Relaxed structures: Cmcm CrB(010) on Pnma GeS(100)

10 cells of CrB(010) on 5 of GeS(100), with [100] along [011]; the film is strained by −2.0% and −3.8% in the plane and +1.6% along its normal. The learned potential PET-MAD placed the film on the substrate, for up to three pairs of terminations. DFT then relaxed up to 6 Å on each side of the interface, with the rest of the substrate held and the rest of the film rigid, and the same atoms of each slab alone.

The interface (60 B, 60 Cr, 50 Ge and 50 S atoms), relaxed in r2SCAN+rVV10:
220
Lattice="3.6021 4.4093 0 -10.8062 8.8186 0 0 0 50.4" pbc="T T F"
Ge -0.901 2.646 7.294
Ge -8.105 7.055 7.294
Ge -4.503 7.055 7.294
Ge -0.901 7.055 7.294
Ge -8.105 11.464 7.294
S -2.699 4.247 7.605
S 0.903 4.247 7.605
S -9.903 8.656 7.605
S -6.301 8.656 7.605
S -2.699 8.656 7.605
S -0.897 2.056 9.636
S -4.499 6.465 9.636
S -0.897 6.465 9.636
S -8.101 10.875 9.636
S -4.499 10.875 9.636
Ge -2.698 4.867 9.937
Ge 0.904 4.867 9.937
Ge -9.902 9.276 9.937
Ge -6.3 9.276 9.937
Ge -2.698 9.276 9.937
Ge -4.503 3.83 12.659
Ge -0.9 3.83 12.659
Ge 2.702 3.83 12.659
Ge -8.105 8.239 12.659
Ge -4.503 8.239 12.659
S -2.702 2.235 12.954
S 0.901 2.235 12.954
S -6.304 6.644 12.954
S -2.702 6.644 12.954
S -6.304 11.054 12.954
S -4.503 4.44 15.024
S -0.9 4.44 15.024
S 2.702 4.44 15.024
S -8.105 8.849 15.024
S -4.503 8.849 15.024
Ge 0.9 1.626 15.319
Ge -6.304 6.035 15.319
Ge -2.702 6.035 15.319
Ge 0.9 6.035 15.319
Ge -6.304 10.444 15.319
Ge -0.9 2.784 17.918
Ge -8.105 7.193 17.918
Ge -4.503 7.193 17.918
Ge -0.901 7.193 17.918
Ge -8.105 11.602 17.918
S -2.702 4.379 18.213
S 0.901 4.379 18.213
S -9.906 8.788 18.213
S -6.304 8.788 18.213
S -2.702 8.788 18.213
S -0.9 2.174 20.283
S -4.503 6.584 20.283
S -0.9 6.584 20.283
S -8.105 10.993 20.283
S -4.503 10.993 20.283
Ge -2.702 4.988 20.578
Ge 0.9 4.988 20.578
Ge -9.906 9.398 20.578
Ge -6.304 9.398 20.578
Ge -2.702 9.398 20.578
Ge -4.503 3.83 23.177
Ge -0.9 3.83 23.177
Ge 2.702 3.83 23.177
Ge -8.105 8.239 23.177
Ge -4.503 8.239 23.177
S -2.702 2.235 23.473
S 0.901 2.235 23.473
S -6.304 6.644 23.473
S -2.702 6.644 23.473
S -6.304 11.054 23.473
S -4.503 4.44 25.543
S -0.9 4.44 25.543
S 2.702 4.44 25.543
S -8.105 8.849 25.543
S -4.503 8.849 25.543
Ge 0.9 1.626 25.838
Ge -6.304 6.035 25.838
Ge -2.702 6.035 25.838
Ge 0.9 6.035 25.838
Ge -6.304 10.444 25.838
Ge -0.808 7.604 27.954
Ge -1.056 2.514 28.387
S -2.524 4.327 28.448
Ge -8.032 11.493 28.549
Ge -7.82 7.473 28.559
Ge -4.11 7.74 28.675
S 0.762 4.025 28.799
S -5.936 4.959 28.836
S -9.894 8.772 28.875
S -6.063 9.158 28.886
S -1.547 1.789 31.061
Ge 0.616 4.468 31.126
Ge -5.284 5.465 31.119
S -7.846 7.099 31.095
S -4.132 7.415 31.115
S -8.3 11.067 31.085
Ge -9.712 9.37 31.23
Ge -5.676 9.838 31.297
Ge -2.717 4.592 31.389
S -1.013 6.891 31.719
Cr -0.473 0.898 32.994
Cr -2.625 2.629 32.998
Cr 1.385 3.07 32.989
Cr -0.806 4.869 33.033
Cr -6.921 6.155 33.025
Cr -2.947 6.618 33.028
Cr -9.046 7.894 32.992
Cr -5.096 8.32 33.029
Cr -7.304 10.149 33.008
Cr -4.771 4.352 33.127
B -0.598 2.868 33.666
B -2.784 4.615 33.705
B 1.169 5.038 33.684
B -4.961 6.35 33.707
B -7.083 8.159 33.678
B -3.142 8.594 33.715
B -9.289 9.877 33.667
B -5.318 10.311 33.682
B -7.438 12.141 33.664
B -0.985 6.809 33.819
B 0.461 1.961 34.656
B -1.696 3.723 34.685
B 2.265 4.168 34.661
B -3.863 5.495 34.718
B 0.116 5.92 34.728
B -6.035 7.253 34.684
B -8.19 9.017 34.661
B -4.231 9.461 34.688
B -6.388 11.223 34.662
B -2.083 7.695 34.755
Cr -1.513 1.748 35.352
Cr -3.671 3.51 35.389
Cr 0.281 3.939 35.355
Cr -5.853 5.272 35.378
Cr -1.887 5.696 35.384
Cr -8.008 7.038 35.358
Cr -4.053 7.473 35.372
Cr -10.17 8.791 35.359
Cr -6.213 9.235 35.366
Cr -8.365 11.002 35.351
Cr 0.461 1.964 36.977
Cr -1.697 3.723 36.988
Cr 2.263 4.166 36.976
Cr -3.864 5.495 36.998
Cr 0.104 5.933 36.997
Cr -6.028 7.258 36.985
Cr -2.064 7.697 37.002
Cr -8.185 9.019 36.977
Cr -4.225 9.461 36.985
Cr -6.386 11.226 36.979
B -1.522 1.743 37.636
B -3.683 3.506 37.636
B 0.279 3.947 37.636
B -5.844 5.27 37.636
B -1.882 5.711 37.636
B -8.005 7.034 37.636
B -4.043 7.475 37.636
B -10.167 8.798 37.636
B -6.204 9.239 37.636
B -8.366 11.002 37.636
B -0.441 0.861 38.665
B -2.603 2.625 38.665
B 1.36 3.066 38.665
B -4.764 4.388 38.665
B -0.802 4.829 38.665
B -6.925 6.152 38.665
B -2.963 6.593 38.665
B -9.086 7.916 38.665
B -5.124 8.357 38.665
B -7.285 10.121 38.665
Cr -0.622 2.846 39.302
Cr -2.783 4.61 39.302
Cr 1.18 5.051 39.302
Cr -4.944 6.373 39.302
Cr -0.982 6.814 39.302
Cr -7.105 8.137 39.302
Cr -3.143 8.578 39.302
Cr -9.266 9.901 39.302
Cr -5.304 10.342 39.302
Cr -7.465 12.106 39.302
Cr -0.441 0.862 40.916
Cr -2.602 2.626 40.916
Cr 1.36 3.067 40.916
Cr -4.763 4.389 40.916
Cr -0.801 4.83 40.916
Cr -6.925 6.153 40.916
Cr -2.962 6.594 40.916
Cr -9.086 7.917 40.916
Cr -5.123 8.358 40.916
Cr -7.285 10.121 40.916
B -0.621 2.845 41.591
B -2.782 4.609 41.591
B 1.18 5.05 41.591
B -4.944 6.373 41.591
B -0.981 6.814 41.591
B -7.105 8.136 41.591
B -3.143 8.577 41.591
B -9.266 9.9 41.591
B -5.304 10.341 41.591
B -7.465 12.105 41.591
B 0.459 1.963 42.687
B -1.703 3.727 42.687
B 2.26 4.168 42.687
B -3.864 5.49 42.687
B 0.099 5.931 42.687
B -6.025 7.254 42.687
B -2.063 7.695 42.687
B -8.186 9.018 42.687
B -4.224 9.459 42.687
B -6.385 11.222 42.687
Cr -1.523 1.744 43.139
Cr -3.684 3.507 43.139
Cr 0.278 3.948 43.139
Cr -5.846 5.271 43.139
Cr -1.883 5.712 43.139
Cr -8.007 7.035 43.139
Cr -4.045 7.476 43.139
Cr -10.168 8.798 43.139
Cr -6.206 9.239 43.139
Cr -8.367 11.003 43.139

The strained slab of Cmcm CrB(010) alone (60 B and 60 Cr atoms), relaxed in r2SCAN+rVV10:
120
Lattice="3.6021 4.4093 0 -10.8062 8.8186 0 0 0 23.04" pbc="T T F"
Cr -0.435 0.854 6.527
Cr -2.596 2.618 6.527
Cr 1.366 3.059 6.527
Cr -4.758 4.381 6.527
Cr -0.795 4.822 6.527
Cr -6.919 6.145 6.527
Cr -2.956 6.586 6.527
Cr -9.08 7.909 6.527
Cr -5.118 8.35 6.527
Cr -7.279 10.114 6.527
B -0.615 2.838 6.983
B -2.776 4.602 6.983
B 1.186 5.043 6.983
B -4.938 6.366 6.983
B -0.975 6.807 6.983
B -7.099 8.13 6.983
B -3.137 8.57 6.983
B -9.26 9.893 6.983
B -5.298 10.334 6.983
B -7.459 12.098 6.983
B 0.465 1.957 8.054
B -1.696 3.72 8.054
B 2.266 4.161 8.054
B -3.857 5.484 8.054
B 0.105 5.925 8.054
B -6.018 7.248 8.054
B -2.056 7.689 8.054
B -8.18 9.011 8.054
B -4.217 9.452 8.054
B -6.378 11.216 8.054
Cr -1.516 1.736 8.74
Cr -3.677 3.5 8.74
Cr 0.285 3.941 8.74
Cr -5.838 5.263 8.74
Cr -1.876 5.704 8.74
Cr -8 7.027 8.74
Cr -4.037 7.468 8.74
Cr -10.161 8.791 8.74
Cr -6.198 9.232 8.74
Cr -8.36 10.995 8.74
Cr 0.465 1.956 10.353
Cr -1.696 3.72 10.353
Cr 2.267 4.161 10.353
Cr -3.857 5.484 10.353
Cr 0.105 5.925 10.353
Cr -6.018 7.247 10.353
Cr -2.056 7.688 10.353
Cr -8.18 9.011 10.353
Cr -4.217 9.452 10.353
Cr -6.378 11.216 10.353
B -1.516 1.736 11.006
B -3.677 3.499 11.006
B 0.285 3.94 11.006
B -5.838 5.263 11.006
B -1.876 5.704 11.006
B -7.999 7.027 11.006
B -4.037 7.468 11.006
B -10.161 8.791 11.006
B -6.198 9.232 11.006
B -8.36 10.995 11.006
B -0.435 0.854 12.035
B -2.596 2.618 12.035
B 1.366 3.059 12.035
B -4.758 4.381 12.035
B -0.795 4.822 12.035
B -6.919 6.145 12.035
B -2.957 6.586 12.035
B -9.08 7.909 12.035
B -5.118 8.35 12.035
B -7.279 10.114 12.035
Cr -0.615 2.839 12.673
Cr -2.776 4.603 12.673
Cr 1.186 5.044 12.673
Cr -4.938 6.366 12.673
Cr -0.976 6.808 12.673
Cr -7.099 8.13 12.673
Cr -3.137 8.571 12.673
Cr -9.26 9.894 12.673
Cr -5.298 10.335 12.673
Cr -7.459 12.099 12.673
Cr -0.435 0.855 14.286
Cr -2.596 2.619 14.286
Cr 1.367 3.06 14.286
Cr -4.757 4.382 14.286
Cr -0.795 4.823 14.286
Cr -6.918 6.146 14.286
Cr -2.956 6.587 14.286
Cr -9.079 7.91 14.286
Cr -5.117 8.351 14.286
Cr -7.279 10.114 14.286
B -0.615 2.838 14.961
B -2.776 4.602 14.961
B 1.186 5.043 14.961
B -4.938 6.366 14.961
B -0.975 6.807 14.961
B -7.099 8.13 14.961
B -3.136 8.57 14.961
B -9.26 9.893 14.961
B -5.298 10.334 14.961
B -7.459 12.098 14.961
B 0.465 1.956 16.058
B -1.696 3.72 16.058
B 2.266 4.161 16.058
B -3.858 5.483 16.058
B 0.105 5.924 16.058
B -6.019 7.247 16.058
B -2.057 7.688 16.058
B -8.18 9.011 16.058
B -4.218 9.452 16.058
B -6.379 11.215 16.058
Cr -1.517 1.736 16.509
Cr -3.678 3.5 16.509
Cr 0.284 3.941 16.509
Cr -5.839 5.264 16.509
Cr -1.877 5.705 16.509
Cr -8.001 7.028 16.509
Cr -4.038 7.469 16.509
Cr -10.162 8.791 16.509
Cr -6.2 9.232 16.509
Cr -8.361 10.996 16.509
